Relaxed surfaces of SnVW5 (I4/mmm)

Miller indices refer to the conventional cell with roughly a = 3.2 Å, c = 47.5 Å. A slab's termination, or an adsorbate's site, needn't be the most stable one. Unless it was free, the lattice is the bulk crystal's, which may come from another functional.

A (001) slab (4 Sn, 4 V and 20 W atoms, net moment 1.2 μB), relaxed in r2SCAN:
28
Lattice="3.1705 0 0 0 3.1705 0 0 0 58.6948" pbc="T T F"
Sn 1.585 1.585 7.258
V 0 0 9.092
W 1.585 1.585 10.51
W 0 0 12.097
W 1.585 1.585 13.682
W 0 0 15.259
W 1.585 1.585 16.849
W 0 0 18.429
W 1.585 1.585 20.019
W 0 0 21.596
W 1.585 1.585 23.177
W 0 0 24.758
V 1.585 1.585 26.188
Sn 0 0 27.903
Sn 0 0 30.791
V 1.585 1.585 32.507
W 0 0 33.937
W 1.585 1.585 35.518
W 0 0 37.099
W 1.585 1.585 38.676
W 0 0 40.266
W 1.585 1.585 41.846
W 0 0 43.436
W 1.585 1.585 45.013
W 0 0 46.597
W 1.585 1.585 48.185
V 0 0 49.603
Sn 1.585 1.585 51.436

A (112) slab (20 Sn, 20 V and 100 W atoms), relaxed in r2SCAN:
140
Lattice="4.4837 0 0 0 47.0584 0 0 0 25.623" pbc="T T F"
Sn 0 2.027 6.809
Sn 0 25.556 6.809
V 2.242 3.412 7.527
V 2.242 26.941 7.527
W 0 4.794 7.721
W 0 28.323 7.721
W 2.242 6.304 7.886
W 2.242 29.833 7.886
W 0 7.841 8.014
W 0 31.37 8.014
W 2.242 9.378 8.177
W 2.242 32.908 8.177
W 0 10.928 8.332
W 0 34.457 8.332
W 2.242 12.478 8.493
W 2.242 36.007 8.493
W 0 14.03 8.663
W 0 37.559 8.663
W 2.242 15.576 8.828
W 2.242 39.105 8.828
W 0 17.109 9.021
Sn 2.242 21.656 9.026
W 0 40.638 9.021
Sn 2.242 45.185 9.026
W 2.242 18.626 9.151
W 2.242 42.155 9.151
Sn 2.242 1.209 9.27
V 0 19.998 9.263
Sn 2.242 24.738 9.27
V 0 43.527 9.263
V 0 3.01 9.638
V 0 26.539 9.638
W 2.242 4.445 9.861
W 2.242 27.974 9.861
W 0 6.021 10.029
W 0 29.55 10.029
W 2.242 7.579 10.184
W 2.242 31.108 10.184
W 0 9.136 10.337
W 0 32.665 10.337
W 2.242 10.695 10.499
W 2.242 34.224 10.499
W 0 12.246 10.659
W 0 35.776 10.659
W 2.242 13.806 10.823
W 2.242 37.335 10.823
W 0 15.363 10.996
W 0 38.892 10.996
W 2.242 16.921 11.169
W 2.242 40.451 11.169
W 0 18.494 11.342
W 0 42.023 11.342
V 2.242 19.919 11.431
V 2.242 43.448 11.431
Sn 0 21.665 11.497
Sn 0 45.195 11.497
Sn 0 1.04 11.717
Sn 0 24.569 11.717
V 2.242 2.707 11.902
V 2.242 26.236 11.902
W 0 4.15 12.065
W 0 27.68 12.065
W 2.242 5.747 12.235
W 2.242 29.276 12.235
W 0 7.319 12.403
W 0 30.848 12.403
W 2.242 8.888 12.568
W 2.242 32.417 12.568
W 0 10.45 12.731
W 0 33.98 12.731
W 2.242 12.011 12.892
W 2.242 35.54 12.892
W 0 13.573 13.055
W 0 37.103 13.055
W 2.242 15.142 13.22
W 2.242 38.671 13.22
W 0 16.714 13.388
W 0 40.243 13.388
W 2.242 18.311 13.558
W 2.242 41.84 13.558
V 0 19.754 13.721
V 0 43.283 13.721
Sn 2.242 21.422 13.906
Sn 2.242 44.951 13.906
Sn 2.242 0.796 14.126
Sn 2.242 24.325 14.126
V 0 2.543 14.192
V 0 26.072 14.192
W 2.242 3.968 14.281
W 2.242 27.497 14.281
W 0 5.54 14.454
W 0 29.069 14.454
W 2.242 7.098 14.627
W 2.242 30.628 14.627
W 0 8.656 14.8
W 0 32.185 14.8
W 2.242 10.215 14.964
W 2.242 33.744 14.964
W 0 11.766 15.124
W 0 35.295 15.124
W 2.242 13.325 15.286
W 2.242 36.854 15.286
W 0 14.882 15.439
W 0 38.411 15.439
W 2.242 16.441 15.594
W 2.242 39.97 15.594
W 0 18.016 15.762
W 0 41.545 15.762
V 2.242 19.451 15.985
V 2.242 42.981 15.985
V 2.242 2.463 16.36
Sn 0 21.252 16.353
V 2.242 25.993 16.36
Sn 0 44.781 16.353
W 0 3.835 16.472
W 0 27.365 16.472
Sn 0 0.805 16.597
W 2.242 5.352 16.602
Sn 0 24.334 16.597
W 2.242 28.881 16.602
W 0 6.885 16.795
W 0 30.415 16.795
W 2.242 8.431 16.96
W 2.242 31.96 16.96
W 0 9.983 17.13
W 0 33.513 17.13
W 2.242 11.533 17.291
W 2.242 35.062 17.291
W 0 13.083 17.446
W 0 36.612 17.446
W 2.242 14.621 17.609
W 2.242 38.15 17.609
W 0 16.158 17.737
W 0 39.687 17.737
W 2.242 17.667 17.902
W 2.242 41.196 17.902
V 0 19.049 18.096
V 0 42.578 18.096
Sn 2.242 20.435 18.814
Sn 2.242 43.964 18.814

A (105) slab (16 Sn, 16 V and 80 W atoms), relaxed in r2SCAN with the first 38 atoms held:
112
Lattice="3.1705 0 0 0 49.4539 0 0 0 25.7991" pbc="T T F"
V 1.585 3.499 11.415
W 0 8.36 11.387
W 1.585 13.366 11.407
W 0 18.373 11.428
Sn 1.585 23.358 11.442
V 0 28.226 11.415
W 1.585 33.087 11.387
W 0 38.093 11.407
W 1.585 43.1 11.428
Sn 0 48.085 11.442
Sn 0 1.368 12.368
W 1.585 6.354 12.382
W 0 11.361 12.402
W 1.585 16.367 12.423
V 0 21.228 12.394
Sn 1.585 26.095 12.368
W 0 31.081 12.382
W 1.585 36.088 12.402
W 0 41.094 12.423
V 1.585 45.955 12.394
W 0 4.348 13.376
W 1.585 9.346 13.394
W 0 14.365 13.419
W 1.585 19.362 13.437
W 1.585 29.075 13.376
W 0 34.073 13.394
W 1.585 39.092 13.419
W 0 44.089 13.437
V 1.585 2.483 14.419
W 0 7.344 14.39
W 1.585 12.35 14.41
W 0 17.356 14.431
Sn 1.585 22.342 14.445
V 0 27.21 14.419
W 1.585 32.071 14.39
W 0 37.077 14.41
W 1.585 42.083 14.431
Sn 0 47.069 14.445
W 0 6.4 7.583
W 1.585 11.345 7.574
W 0 16.305 7.605
W 1.585 31.127 7.583
W 0 36.072 7.574
W 1.585 41.032 7.605
W 1.585 21.264 7.705
W 0 45.991 7.705
V 1.585 4.682 8.367
W 0 9.473 8.39
W 1.585 14.428 8.41
W 0 19.365 8.437
Sn 1.585 24.313 8.359
V 0 29.409 8.367
W 1.585 34.2 8.39
W 0 39.155 8.41
W 1.585 44.092 8.437
Sn 0 49.04 8.359
Sn 0 2.505 9.155
Sn 1.585 27.232 9.155
W 1.585 7.427 9.391
W 0 12.4 9.384
W 1.585 17.365 9.413
V 0 22.184 9.37
W 0 32.154 9.391
W 1.585 37.127 9.384
W 0 42.092 9.413
V 1.585 46.911 9.37
W 0 5.383 10.394
W 1.585 10.38 10.408
W 0 15.364 10.436
W 1.585 30.11 10.394
W 0 35.106 10.408
W 1.585 40.091 10.436
W 1.585 20.34 10.477
W 0 45.067 10.477
Sn 0 0.383 15.422
W 1.585 5.367 15.361
W 0 10.345 15.387
W 1.585 15.333 15.409
Sn 1.585 25.11 15.422
W 0 30.094 15.361
W 1.585 35.072 15.387
W 0 40.06 15.409
V 0 20.209 15.46
V 1.585 44.936 15.46
W 0 3.368 16.345
W 1.585 28.095 16.345
W 1.585 8.323 16.418
W 0 13.317 16.433
W 1.585 18.306 16.419
W 0 33.05 16.418
W 1.585 38.044 16.433
W 0 43.033 16.419
W 0 6.302 17.38
W 1.585 11.276 17.413
W 0 16.257 17.42
W 1.585 31.029 17.38
W 0 36.003 17.413
W 1.585 40.984 17.42
V 1.585 1.623 17.525
V 0 26.35 17.525
Sn 1.585 21.201 17.684
Sn 0 45.928 17.684
W 1.585 4.382 18.176
W 0 9.396 18.215
W 1.585 14.369 18.246
W 0 29.109 18.176
W 1.585 34.123 18.215
W 0 39.095 18.246
V 0 18.94 18.381
Sn 1.585 24.144 18.375
V 1.585 43.667 18.381
Sn 0 48.871 18.375

A (113) slab (20 Sn, 20 V and 100 W atoms, net moment 1.7 μB), relaxed in r2SCAN with the first 58 atoms held:
140
Lattice="4.4837 0 0 2.2419 47.3246 0 0 0 27.644" pbc="T T F"
W 2.242 7.356 11.595
W 2.242 39.013 11.611
W 4.484 8.916 11.819
Sn 2.242 24.614 11.808
W 4.484 40.578 11.835
W 2.242 10.492 12.045
V 4.484 26.31 12.052
W 2.242 42.143 12.06
W 4.484 12.056 12.27
W 2.242 27.728 12.255
V 4.484 43.562 12.264
W 2.242 13.631 12.496
W 4.484 29.293 12.48
Sn 2.242 45.257 12.507
W 4.484 15.191 12.72
W 2.242 30.859 12.705
Sn 4.484 0.793 12.918
W 2.242 16.757 12.945
W 4.484 32.419 12.929
V 2.242 2.488 13.161
W 4.484 18.322 13.17
W 2.242 33.995 13.155
W 4.484 3.907 13.365
V 2.242 19.74 13.373
W 4.484 35.559 13.38
W 2.242 5.472 13.59
Sn 4.484 21.436 13.617
W 2.242 37.134 13.606
W 4.484 7.037 13.814
W 4.484 38.694 13.83
W 2.242 8.598 14.038
Sn 4.484 24.296 14.027
W 2.242 40.26 14.054
W 4.484 10.173 14.265
V 2.242 25.991 14.271
W 4.484 41.825 14.279
W 2.242 11.737 14.489
W 4.484 27.41 14.474
V 2.242 43.243 14.483
W 4.484 13.312 14.715
W 2.242 28.975 14.699
Sn 4.484 44.939 14.726
W 2.242 14.873 14.939
W 4.484 30.54 14.924
Sn 2.242 0.474 15.137
W 2.242 32.101 15.148
W 4.484 16.438 15.164
V 4.484 2.17 15.38
W 2.242 18.003 15.389
W 4.484 33.676 15.374
W 2.242 3.588 15.584
V 4.484 19.422 15.592
W 2.242 35.24 15.599
W 4.484 5.153 15.809
Sn 2.242 21.117 15.836
W 4.484 36.815 15.825
W 2.242 6.719 16.033
W 2.242 38.376 16.049
Sn 2.242 26.033 6.712
V 4.484 27.239 7.635
W 2.242 28.6 7.919
Sn 4.484 1.966 8.033
W 4.484 30.086 8.142
W 2.242 31.612 8.345
W 4.484 33.132 8.574
V 2.242 3.334 8.782
W 2.242 34.675 8.792
W 4.484 4.701 9.034
W 4.484 36.217 9.013
W 2.242 37.768 9.24
W 2.242 6.203 9.252
W 4.484 7.74 9.447
Sn 4.484 25.105 9.409
W 4.484 39.314 9.46
W 2.242 9.274 9.681
W 2.242 40.85 9.704
V 2.242 26.72 9.772
W 4.484 10.822 9.902
W 4.484 42.371 9.907
W 4.484 28.133 10.038
Sn 4.484 45.407 9.974
W 2.242 12.375 10.125
V 2.242 43.763 10.104
W 2.242 29.7 10.288
W 4.484 13.931 10.352
Sn 2.242 1.094 10.464
W 4.484 31.242 10.503
W 2.242 15.484 10.571
W 2.242 32.797 10.723
W 4.484 17.027 10.814
V 4.484 2.844 10.895
W 4.484 34.348 10.945
W 2.242 18.555 11.023
Sn 2.242 21.598 11.09
W 2.242 4.264 11.16
V 4.484 19.954 11.219
W 2.242 35.899 11.167
W 4.484 5.829 11.389
W 4.484 37.456 11.387
W 4.484 8.275 16.257
W 4.484 39.903 16.255
V 4.484 25.778 16.425
W 2.242 9.832 16.477
W 2.242 41.468 16.485
Sn 2.242 24.134 16.554
W 2.242 27.177 16.621
W 4.484 11.384 16.699
V 4.484 42.888 16.749
W 4.484 28.704 16.83
W 2.242 12.935 16.921
W 4.484 14.49 17.141
W 2.242 30.247 17.073
Sn 2.242 44.637 17.18
W 4.484 31.801 17.292
W 2.242 16.031 17.356
V 2.242 1.968 17.54
W 2.242 33.356 17.519
W 4.484 17.599 17.606
Sn 4.484 0.324 17.67
W 4.484 3.36 17.737
W 4.484 34.91 17.742
W 2.242 4.881 17.94
V 2.242 19.012 17.872
W 2.242 36.458 17.963
W 4.484 6.418 18.184
Sn 4.484 20.627 18.235
W 4.484 37.991 18.197
W 2.242 7.964 18.404
W 2.242 39.528 18.393
W 4.484 9.514 18.631
W 4.484 41.031 18.61
W 2.242 11.057 18.852
V 2.242 42.397 18.862
W 4.484 12.6 19.07
W 2.242 14.12 19.299
W 4.484 15.646 19.502
Sn 4.484 43.765 19.611
W 2.242 17.132 19.725
V 4.484 18.492 20.009
Sn 2.242 19.699 20.932

A (111) slab (20 Sn, 20 V and 100 W atoms, net moment 0.8 μB), relaxed in r2SCAN:
140
Lattice="4.4837 0 0 2.2419 46.8979 0 0 0 25.7984" pbc="T T F"
Sn 2.242 2.112 6.797
V 4.484 3.533 7.443
W 2.242 4.923 7.571
W 4.484 6.438 7.662
W 2.242 7.979 7.714
W 4.484 9.52 7.8
W 2.242 11.073 7.876
W 4.484 12.625 7.958
W 2.242 14.18 8.046
Sn 4.484 21.808 7.98
W 4.484 15.728 8.126
Sn 4.484 25.26 8.104
W 2.242 17.272 8.236
W 4.484 18.794 8.295
V 2.242 20.18 8.32
V 2.242 26.851 8.597
W 4.484 28.235 8.707
W 2.242 29.757 8.801
W 4.484 31.309 8.851
W 2.242 32.864 8.933
W 4.484 34.428 9.006
W 2.242 35.991 9.089
W 4.484 37.556 9.182
Sn 2.242 45.212 9.184
Sn 4.484 1.414 9.288
W 2.242 39.111 9.27
W 4.484 40.657 9.387
W 2.242 42.181 9.446
V 4.484 43.56 9.494
V 2.242 3.235 9.571
W 4.484 4.679 9.724
W 2.242 6.261 9.817
W 4.484 7.825 9.895
W 2.242 9.387 9.971
W 4.484 10.952 10.054
W 2.242 12.508 10.136
W 4.484 14.072 10.217
W 2.242 15.635 10.306
W 4.484 17.198 10.392
Sn 2.242 21.963 10.449
W 2.242 18.779 10.475
V 4.484 20.206 10.486
Sn 2.242 24.86 10.54
V 4.484 26.608 10.747
W 2.242 28.03 10.879
W 4.484 29.612 10.952
W 2.242 31.178 11.026
W 4.484 32.744 11.097
W 2.242 34.312 11.178
W 4.484 35.873 11.26
W 2.242 37.441 11.347
W 4.484 39.006 11.443
W 2.242 40.575 11.538
W 4.484 42.154 11.64
Sn 4.484 45.342 11.643
Sn 2.242 1.362 11.739
V 2.242 43.584 11.661
V 4.484 3.043 11.845
W 2.242 4.495 11.94
W 4.484 6.098 12.033
W 2.242 7.678 12.125
W 4.484 9.253 12.212
W 2.242 10.823 12.297
W 4.484 12.39 12.379
W 2.242 13.96 12.46
W 4.484 15.534 12.541
W 2.242 17.11 12.62
W 4.484 18.71 12.701
V 2.242 20.161 12.773
Sn 4.484 21.827 12.855
Sn 4.484 24.749 12.944
V 2.242 26.415 13.026
W 4.484 27.866 13.098
W 2.242 29.466 13.178
W 4.484 31.042 13.257
W 2.242 32.617 13.338
W 4.484 34.186 13.42
W 2.242 35.753 13.502
W 4.484 37.323 13.586
W 2.242 38.898 13.673
W 4.484 40.478 13.765
W 2.242 42.081 13.859
V 4.484 43.534 13.953
V 2.242 2.992 14.137
Sn 2.242 45.214 14.06
Sn 4.484 1.234 14.155
W 4.484 4.422 14.158
W 2.242 6.002 14.26
W 4.484 7.57 14.356
W 2.242 9.136 14.451
W 4.484 10.704 14.538
W 2.242 12.264 14.621
W 4.484 13.832 14.701
W 2.242 15.399 14.772
W 4.484 16.965 14.847
W 2.242 18.546 14.92
V 4.484 19.969 15.051
Sn 2.242 21.717 15.258
Sn 2.242 24.613 15.349
V 4.484 26.371 15.312
W 2.242 27.798 15.324
W 4.484 29.379 15.407
W 2.242 30.941 15.492
W 4.484 32.504 15.581
W 2.242 34.068 15.663
W 4.484 35.625 15.744
W 2.242 37.189 15.827
W 4.484 38.751 15.904
W 2.242 40.315 15.982
W 4.484 41.897 16.075
V 2.242 43.341 16.227
V 4.484 3.017 16.305
W 2.242 4.395 16.353
W 4.484 5.919 16.412
W 2.242 7.465 16.529
Sn 4.484 45.162 16.511
Sn 2.242 1.364 16.615
W 4.484 9.02 16.617
W 2.242 10.585 16.71
W 4.484 12.149 16.792
W 2.242 13.713 16.866
W 4.484 15.267 16.947
W 2.242 16.819 16.997
W 4.484 18.341 17.092
V 2.242 19.726 17.201
V 2.242 26.396 17.478
W 4.484 27.783 17.504
W 2.242 29.304 17.563
Sn 4.484 21.316 17.695
W 4.484 30.848 17.672
Sn 4.484 24.768 17.819
W 2.242 32.397 17.753
W 4.484 33.951 17.841
W 2.242 35.503 17.922
W 4.484 37.056 17.999
W 2.242 38.598 18.084
W 4.484 40.138 18.137
W 2.242 41.653 18.228
V 4.484 43.043 18.355
Sn 2.242 44.465 19.002

A (110) slab (20 Sn, 20 V and 100 W atoms), relaxed in r2SCAN:
140
Lattice="4.4837 0 0 0 46.8443 0 0 0 23.7075" pbc="T T F"
Sn 2.242 1.736 6.994
Sn 0 21.686 6.994
Sn 0 25.158 6.994
Sn 2.242 45.108 6.994
V 0 3.347 7.411
W 2.242 7.812 7.439
W 0 9.367 7.439
W 2.242 10.93 7.431
W 0 12.492 7.431
W 2.242 14.055 7.439
W 0 15.61 7.439
V 2.242 20.075 7.411
V 2.242 26.769 7.411
W 0 31.234 7.439
W 2.242 32.789 7.439
W 0 34.352 7.431
W 2.242 35.915 7.431
W 0 37.478 7.439
W 2.242 39.032 7.439
V 0 43.497 7.411
W 2.242 4.735 7.452
W 0 6.26 7.469
W 2.242 17.162 7.469
W 0 18.687 7.452
W 0 28.157 7.452
W 2.242 29.683 7.469
W 0 40.584 7.469
W 2.242 42.109 7.452
Sn 0 1.453 9.446
Sn 2.242 21.969 9.446
Sn 2.242 24.875 9.446
Sn 0 45.391 9.446
V 2.242 3.213 9.57
W 0 4.642 9.63
W 2.242 6.227 9.624
W 0 7.793 9.618
W 2.242 9.361 9.609
W 0 10.93 9.608
W 2.242 12.492 9.608
W 0 14.061 9.609
W 2.242 15.629 9.618
W 0 17.196 9.624
W 2.242 18.78 9.63
V 0 20.209 9.57
V 0 26.635 9.57
W 2.242 28.064 9.63
W 0 29.649 9.624
W 2.242 31.216 9.618
W 0 32.783 9.609
W 2.242 34.353 9.608
W 0 35.914 9.608
W 2.242 37.483 9.609
W 0 39.051 9.618
W 2.242 40.618 9.624
W 0 42.202 9.63
V 2.242 43.631 9.57
Sn 2.242 1.465 11.854
V 0 3.138 11.854
W 2.242 4.594 11.854
W 0 6.198 11.854
W 2.242 7.776 11.854
W 0 9.354 11.854
W 2.242 10.926 11.854
W 0 12.496 11.854
W 2.242 14.068 11.854
W 0 15.646 11.854
W 2.242 17.224 11.854
W 0 18.829 11.854
V 2.242 20.284 11.854
Sn 0 21.957 11.854
Sn 0 24.887 11.854
V 2.242 26.56 11.854
W 0 28.016 11.854
W 2.242 29.62 11.854
W 0 31.198 11.854
W 2.242 32.776 11.854
W 0 34.348 11.854
W 2.242 35.918 11.854
W 0 37.491 11.854
W 2.242 39.068 11.854
W 0 40.647 11.854
W 2.242 42.251 11.854
V 0 43.706 11.854
Sn 2.242 45.379 11.854
V 2.242 3.213 14.138
W 0 4.642 14.077
W 2.242 6.227 14.083
W 0 7.793 14.089
W 2.242 9.361 14.098
W 0 10.93 14.1
W 2.242 12.492 14.1
W 0 14.061 14.098
W 2.242 15.629 14.089
W 0 17.196 14.083
W 2.242 18.78 14.077
V 0 20.209 14.138
V 0 26.635 14.138
W 2.242 28.064 14.077
W 0 29.649 14.083
W 2.242 31.216 14.089
W 0 32.783 14.098
W 2.242 34.353 14.1
W 0 35.914 14.1
W 2.242 37.483 14.098
W 0 39.051 14.089
W 2.242 40.618 14.083
W 0 42.202 14.077
V 2.242 43.631 14.138
Sn 0 1.453 14.261
Sn 2.242 21.969 14.261
Sn 2.242 24.875 14.261
Sn 0 45.391 14.261
W 0 6.26 16.238
W 2.242 17.162 16.238
W 2.242 29.683 16.238
W 0 40.584 16.238
V 0 3.347 16.297
W 2.242 4.735 16.256
W 2.242 7.812 16.268
W 0 9.367 16.268
W 2.242 10.93 16.276
W 0 12.492 16.276
W 2.242 14.055 16.268
W 0 15.61 16.268
W 0 18.687 16.256
V 2.242 20.075 16.297
V 2.242 26.769 16.297
W 0 28.157 16.256
W 0 31.234 16.268
W 2.242 32.789 16.268
W 0 34.352 16.276
W 2.242 35.915 16.276
W 0 37.478 16.268
W 2.242 39.032 16.268
W 2.242 42.109 16.256
V 0 43.497 16.297
Sn 2.242 1.736 16.713
Sn 0 21.686 16.713
Sn 0 25.158 16.713
Sn 2.242 45.108 16.713

A (114) slab (20 Sn, 20 V and 100 W atoms, net moment 1.2 μB), relaxed in r2SCAN with the first 84 atoms held:
140
Lattice="4.4837 0 0 0 47.6949 0 0 0 29.6099" pbc="T T F"
W 2.242 12.278 11.651
W 0 36.126 11.651
Sn 2.242 0.997 11.774
Sn 0 24.845 11.774
W 0 13.841 11.95
W 2.242 37.688 11.95
V 0 2.68 12.096
V 2.242 26.527 12.096
W 2.242 15.39 12.246
W 0 39.237 12.246
W 2.242 4.087 12.365
W 0 27.935 12.365
W 0 16.943 12.544
W 2.242 40.79 12.544
W 0 5.64 12.663
W 2.242 29.488 12.663
W 2.242 18.496 12.841
W 0 42.343 12.841
W 2.242 7.193 12.96
W 0 31.041 12.96
V 0 19.903 13.11
V 2.242 43.751 13.11
W 0 8.742 13.256
W 2.242 32.589 13.256
Sn 2.242 21.585 13.432
Sn 0 45.433 13.432
W 2.242 10.305 13.555
W 0 34.152 13.555
W 0 11.857 13.853
W 2.242 35.704 13.853
Sn 0 0.576 13.976
Sn 2.242 24.423 13.976
W 2.242 13.42 14.152
W 0 37.267 14.152
V 2.242 2.258 14.298
V 0 26.106 14.298
W 0 14.968 14.448
W 2.242 38.816 14.448
W 0 3.666 14.567
W 2.242 27.513 14.567
W 2.242 16.521 14.746
W 0 40.369 14.746
W 2.242 5.219 14.864
W 0 29.066 14.864
W 0 18.074 15.043
W 2.242 41.922 15.043
W 0 6.772 15.162
W 2.242 30.619 15.162
V 2.242 19.482 15.312
V 0 43.329 15.312
W 2.242 8.32 15.458
W 0 32.168 15.458
Sn 0 21.164 15.634
Sn 2.242 45.011 15.634
W 0 9.883 15.757
W 2.242 33.731 15.757
W 2.242 11.435 16.054
W 0 35.283 16.054
Sn 2.242 0.154 16.178
Sn 0 24.002 16.178
W 0 12.998 16.354
W 2.242 36.845 16.354
V 0 1.837 16.5
V 2.242 25.684 16.5
W 2.242 14.547 16.65
W 0 38.394 16.65
W 2.242 3.244 16.769
W 0 27.092 16.769
W 0 16.1 16.947
W 2.242 39.947 16.947
W 0 4.797 17.066
W 2.242 28.644 17.066
W 2.242 17.653 17.245
W 0 41.5 17.245
W 2.242 6.35 17.364
W 0 30.198 17.364
V 0 19.06 17.514
V 2.242 42.908 17.514
W 0 7.899 17.66
W 2.242 31.746 17.66
Sn 2.242 20.742 17.836
Sn 0 44.59 17.836
W 2.242 9.462 17.959
W 0 33.309 17.959
Sn 0 26.49 6.75
V 2.242 27.678 7.717
W 0 29.015 8.068
W 2.242 30.486 8.367
W 0 31.995 8.64
W 2.242 33.501 8.936
Sn 0 1.907 9.229
W 0 35.031 9.225
Sn 2.242 25.441 9.356
W 2.242 36.563 9.52
V 0 27.045 9.819
W 0 38.098 9.823
V 2.242 3.231 9.988
W 2.242 39.634 10.113
W 2.242 28.436 10.165
W 0 4.621 10.278
W 0 41.161 10.429
W 0 29.991 10.49
W 2.242 6.121 10.563
W 2.242 42.673 10.706
W 0 7.66 10.836
W 2.242 31.523 10.78
Sn 2.242 45.721 10.935
V 0 44.058 10.963
W 2.242 9.19 11.134
W 0 33.062 11.07
W 0 10.735 11.422
W 2.242 34.602 11.363
W 0 10.985 18.247
W 2.242 34.852 18.188
W 2.242 12.526 18.54
W 0 36.398 18.476
V 2.242 1.529 18.647
Sn 0 47.561 18.674
W 0 14.065 18.83
W 2.242 37.928 18.774
W 0 2.914 18.904
W 0 39.467 19.047
W 2.242 15.597 19.12
W 2.242 4.426 19.181
W 2.242 40.967 19.332
W 0 17.151 19.445
W 0 5.954 19.497
V 0 42.357 19.622
W 2.242 7.489 19.787
V 2.242 18.542 19.791
W 0 9.024 20.09
Sn 0 20.146 20.254
W 2.242 10.557 20.385
Sn 2.242 43.681 20.381
W 0 12.086 20.674
W 2.242 13.593 20.97
W 0 15.101 21.243
W 2.242 16.572 21.542
V 0 17.909 21.893
Sn 2.242 19.098 22.86
